Relaxed structures: CaZrO3/NaSbO3 on SrTiO3(001)

Each layer is strained to the substrate's lattice, and an alloy is one ordered cell. In a superlattice, the layers' middles were held while the interfaces relaxed.

A superlattice of the two layers (Ca11Na13O72Sb13Zr11), relaxed in r2SCAN:
120
Lattice="5.524 0 0 0 5.524 0 0 0 47.2609" pbc="T T T"
Zr 0.032 0.035 0.011
Sb 2.745 2.812 0.046
O 3.868 1.259 0.495
O 4.326 3.94 0.497
Ca 5.476 2.536 2.006
O 2.249 2.962 2.013
Ca 2.787 5.318 2
O 0.507 0.206 2.062
O 3.777 1.029 3.653
O 4.502 3.788 3.655
Zr 5.504 0.011 4.097
Zr 2.785 2.771 4.104
O 1.067 1.695 4.538
O 1.694 4.451 4.53
Ca 2.692 0.264 6.112
O 3.333 2.555 6.118
Ca 0.07 3.03 6.114
O 4.95 5.315 6.128
O 1.058 1.7 7.7
O 1.704 4.462 7.7
Zr 0 0 8.164
Zr 2.762 2.762 8.164
O 3.82 1.062 8.628
O 4.466 3.824 8.628
O 0.568 0.21 10.205
Ca 5.463 2.498 10.205
O 2.194 2.972 10.205
Ca 2.823 5.26 10.205
O 3.82 1.062 11.782
O 4.466 3.824 11.782
Zr 0 0 12.246
Zr 2.762 2.762 12.246
O 1.058 1.7 12.71
O 1.704 4.462 12.71
Ca 2.701 0.264 14.287
O 3.33 2.552 14.287
Ca 0.061 3.026 14.287
O 4.956 5.314 14.287
O 1.067 1.689 15.846
O 1.686 4.448 15.842
Zr 5.52 0.007 16.324
Zr 2.76 2.766 16.324
O 3.809 1.057 16.778
O 4.46 3.829 16.81
O 0.571 0.219 18.361
Ca 5.439 2.522 18.424
O 2.194 2.98 18.361
Ca 2.833 5.27 18.398
O 3.857 1.14 19.889
O 4.432 3.881 20.026
Zr 0.038 0.031 20.375
Zr 2.714 2.759 20.376
O 0.951 1.823 20.756
O 1.719 4.514 20.775
Na 2.736 0.168 22.425
Ca 0.026 3.029 22.4
O 3.241 2.593 22.489
O 5.058 5.395 22.49
O 1.125 1.599 24.012
O 1.561 4.298 23.979
Sb 2.774 2.73 24.369
Sb 5.494 5.519 24.374
O 4.397 3.87 24.696
O 3.896 1.129 24.778
O 0.502 0.105 26.27
Na 5.486 2.561 26.299
O 2.265 2.887 26.272
Na 2.796 5.309 26.315
O 3.932 1.174 27.838
O 4.354 3.938 27.828
Sb 2.763 2.756 28.18
Sb 0.001 5.518 28.181
O 1.165 1.582 28.519
O 1.597 4.344 28.524
Na 2.72 0.184 30.095
O 3.254 2.642 30.084
Na 0.045 2.946 30.094
O 5.033 5.401 30.085
O 1.167 1.585 31.648
O 1.595 4.347 31.648
Sb 0 0 31.993
Sb 2.762 2.762 31.993
O 3.929 1.177 32.338
O 4.357 3.939 32.338
O 0.491 0.118 33.902
Na 5.479 2.575 33.902
O 2.271 2.88 33.902
Na 2.807 5.337 33.902
O 3.929 1.177 35.465
O 4.357 3.939 35.465
Sb 0 0 35.81
Sb 2.762 2.762 35.81
O 1.167 1.585 36.155
O 1.595 4.347 36.155
Na 2.717 0.187 37.719
O 3.253 2.644 37.719
Na 0.045 2.949 37.719
O 5.033 5.406 37.719
O 1.17 1.579 39.275
O 1.594 4.341 39.274
Sb 2.762 2.758 39.631
Sb 0.003 5.519 39.624
O 3.933 1.172 39.968
O 4.359 3.935 39.966
O 0.503 0.111 41.527
Na 5.484 2.566 41.526
O 2.27 2.874 41.534
Na 2.812 5.33 41.534
O 3.938 1.176 43.083
O 4.361 3.921 43.075
Sb 2.776 2.753 43.449
Sb 0.003 5.512 43.426
O 1.195 1.562 43.788
O 1.6 4.324 43.79
Na 2.754 0.188 45.29
Na 0.043 2.939 45.28
O 5.081 5.411 45.302
O 3.26 2.639 45.38
O 1.102 1.799 47.045
O 1.76 4.488 47.043
